Relaxed structures: Fm-3m Co2MnGe(110) on Fm-3m Rb2Se(110)

2 cells of Co2MnGe(110) on 1 of Rb2Se(110), with [001] along [1-10]; the film is strained by −0.3% and −0.3% in the plane and +0.3% along its normal. The learned potential PET-MAD placed the film on the substrate, for up to three pairs of terminations. DFT then relaxed up to 6 Å on each side of the interface, with the rest of the substrate held and the rest of the film rigid, and the same atoms of each slab alone.

The interface (24 Co, 12 Ge, 12 Mn, 14 Rb and 7 Se atoms), relaxed in r2SCAN+rVV10:
69
Lattice="5.6517 0 0 0 7.9927 0 0 0 43.2" pbc="T T F"
Rb 2.819 1.882 6.624
Rb 2.82 6.105 6.623
Se 5.64 7.99 6.831
Se 2.818 3.995 9.38
Rb 5.649 2.016 9.529
Rb 5.647 5.972 9.534
Se 0 0 12.309
Rb 2.826 1.998 12.309
Rb 2.826 5.994 12.309
Rb 0 1.998 15.135
Se 2.826 3.996 15.135
Rb 0 5.994 15.135
Se 0 0 17.961
Rb 2.826 1.998 17.961
Rb 2.826 5.994 17.961
Se 2.828 4.023 20.688
Rb 0.003 2.042 20.849
Rb 5.65 5.96 20.761
Rb 2.838 2.038 23.484
Rb 2.819 5.994 23.567
Se 0.013 0.515 24.542
Mn 0.013 2.67 26.382
Mn 0.013 6.576 26.395
Co 1.453 0.628 26.517
Co 4.224 0.629 26.518
Ge 2.839 2.613 26.626
Co 1.534 4.627 26.567
Co 4.144 4.627 26.566
Ge 2.84 6.656 26.666
Ge 0.013 0.637 28.514
Mn 2.839 0.639 28.522
Co 1.4 2.632 28.546
Co 4.278 2.632 28.546
Ge 0.013 4.631 28.498
Mn 2.839 4.629 28.586
Co 1.395 6.629 28.562
Co 4.283 6.629 28.562
Co 1.43 0.637 30.534
Co 4.248 0.637 30.534
Ge 2.839 2.635 30.544
Ge 2.839 6.632 30.549
Mn 0.013 2.633 30.558
Co 1.417 4.634 30.556
Co 4.261 4.634 30.556
Mn 0.013 6.636 30.567
Ge 0.013 0.653 32.557
Mn 2.839 0.653 32.557
Co 1.426 2.651 32.557
Co 4.252 2.651 32.557
Ge 0.013 4.649 32.557
Mn 2.839 4.649 32.557
Co 1.426 6.648 32.557
Co 4.252 6.648 32.557
Co 1.426 0.653 34.569
Co 4.252 0.653 34.569
Mn 0.013 2.651 34.569
Ge 2.839 2.651 34.569
Co 1.426 4.649 34.569
Co 4.252 4.649 34.569
Mn 0.013 6.648 34.569
Ge 2.839 6.648 34.569
Ge 0.013 0.653 36.58
Mn 2.839 0.653 36.58
Co 1.426 2.651 36.58
Co 4.252 2.651 36.58
Ge 0.013 4.649 36.58
Mn 2.839 4.649 36.58
Co 1.426 6.648 36.58
Co 4.252 6.648 36.58

The strained slab of Fm-3m Co2MnGe(110) alone (24 Co, 12 Ge and 12 Mn atoms), relaxed in r2SCAN+rVV10:
48
Lattice="5.6517 0 0 0 7.9927 0 0 0 24" pbc="T T F"
Co 1.486 0.797 7.007
Co 4.199 0.797 7.007
Mn 0.017 2.795 6.961
Ge 2.843 2.795 6.98
Co 1.486 4.793 7.007
Co 4.199 4.793 7.007
Mn 0.017 6.791 6.961
Ge 2.843 6.791 6.98
Ge 0.017 0.797 8.967
Mn 2.843 0.797 9.002
Co 1.426 2.795 9
Co 4.259 2.795 9
Ge 0.017 4.793 8.967
Mn 2.843 4.793 9.002
Co 1.426 6.791 9
Co 4.259 6.791 9
Co 1.426 0.797 10.998
Co 4.26 0.797 10.998
Mn 0.017 2.795 11.001
Ge 2.843 2.795 10.996
Co 1.426 4.793 10.998
Co 4.26 4.793 10.998
Mn 0.017 6.791 11.001
Ge 2.843 6.791 10.996
Ge 0.017 0.796 13.006
Mn 2.843 0.796 13.006
Co 1.43 2.795 13.006
Co 4.256 2.795 13.006
Ge 0.017 4.793 13.006
Mn 2.843 4.793 13.006
Co 1.43 6.791 13.006
Co 4.256 6.791 13.006
Co 1.43 0.796 15.017
Co 4.256 0.796 15.017
Mn 0.017 2.795 15.017
Ge 2.843 2.795 15.017
Co 1.43 4.793 15.017
Co 4.256 4.793 15.017
Mn 0.017 6.791 15.017
Ge 2.843 6.791 15.017
Ge 0.017 0.796 17.028
Mn 2.843 0.796 17.028
Co 1.43 2.795 17.028
Co 4.256 2.795 17.028
Ge 0.017 4.793 17.028
Mn 2.843 4.793 17.028
Co 1.43 6.791 17.028
Co 4.256 6.791 17.028
